Relaxed crystal structures

La3MnFeS7 (P63), relaxed in r2SCAN:
{"group": "P6_3", "cell": {"a": 10.28, "c": 6}, "sites": [["La", "6c", 0.1396, 0.3755, 0], ["Mn", "2a", 0, 0, 0.2261], ["Fe", "2b", "1/3", "2/3", 0.5844], ["S", "2b", "1/3", "2/3", 0.2129], ["S", "6c", 0.0871, 0.2335, 0.4689], ["S", "6c", 0.1012, 0.5828, 0.7249]]}

La3BeCrS7 (P63), relaxed in r2SCAN:
{"group": "P6_3", "cell": {"a": 10.161, "c": 6.004}, "sites": [["La", "6c", 0.1422, 0.3907, 0], ["Be", "2b", "1/3", "2/3", 0.4135], ["Cr", "2a", 0, 0, 0.3019], ["S", "2b", "1/3", "2/3", 0.7632], ["S", "6c", 0.0794, 0.2153, 0.5557], ["S", "6c", 0.1117, 0.5914, 0.2857]]}

Gd3ZnAlS7 (P63), relaxed in r2SCAN:
{"group": "P6_3", "cell": {"a": 9.785, "c": 6.21}, "sites": [["Gd", "6c", 0.1524, 0.3792, 0], ["Zn", "2a", 0, 0, 0.1602], ["Al", "2b", "1/3", "2/3", 0.4224], ["S", "2b", "1/3", "2/3", 0.7843], ["S", "6c", 0.0948, 0.572, 0.2686], ["S", "6c", 0.1099, 0.2561, 0.5795]]}

Sm3MnAlS7 (P63), relaxed in r2SCAN:
{"group": "P6_3", "cell": {"a": 9.856, "c": 6.156}, "sites": [["Sm", "6c", 0.15, 0.3784, 0], ["Mn", "2a", 0, 0, 0.3104], ["Al", "2b", "1/3", "2/3", 0.4221], ["S", "2b", "1/3", "2/3", 0.784], ["S", "6c", 0.0954, 0.5746, 0.2715], ["S", "6c", 0.0991, 0.2397, 0.5751]]}

La3ZnCrS7 (P63), relaxed in r2SCAN:
{"group": "P6_3", "cell": {"a": 10.215, "c": 6.158}, "sites": [["La", "6c", 0.1467, 0.3894, 0], ["Zn", "2b", "1/3", "2/3", 0.4134], ["Cr", "2a", 0, 0, 0.312], ["S", "2b", "1/3", "2/3", 0.7823], ["S", "6c", 0.0832, 0.2131, 0.5667], ["S", "6c", 0.0941, 0.582, 0.2667]]}

La3ZnRhS7 (P63), relaxed in r2SCAN:
{"group": "P6_3", "cell": {"a": 10.054, "c": 6.339}, "sites": [["La", "6c", 0.1522, 0.3883, 0], ["Zn", "2b", "1/3", "2/3", 0.4176], ["Rh", "2a", 0, 0, 0.3265], ["S", "2b", "1/3", "2/3", 0.7787], ["S", "6c", 0.0845, 0.2096, 0.5818], ["S", "6c", 0.0905, 0.5751, 0.2707]]}
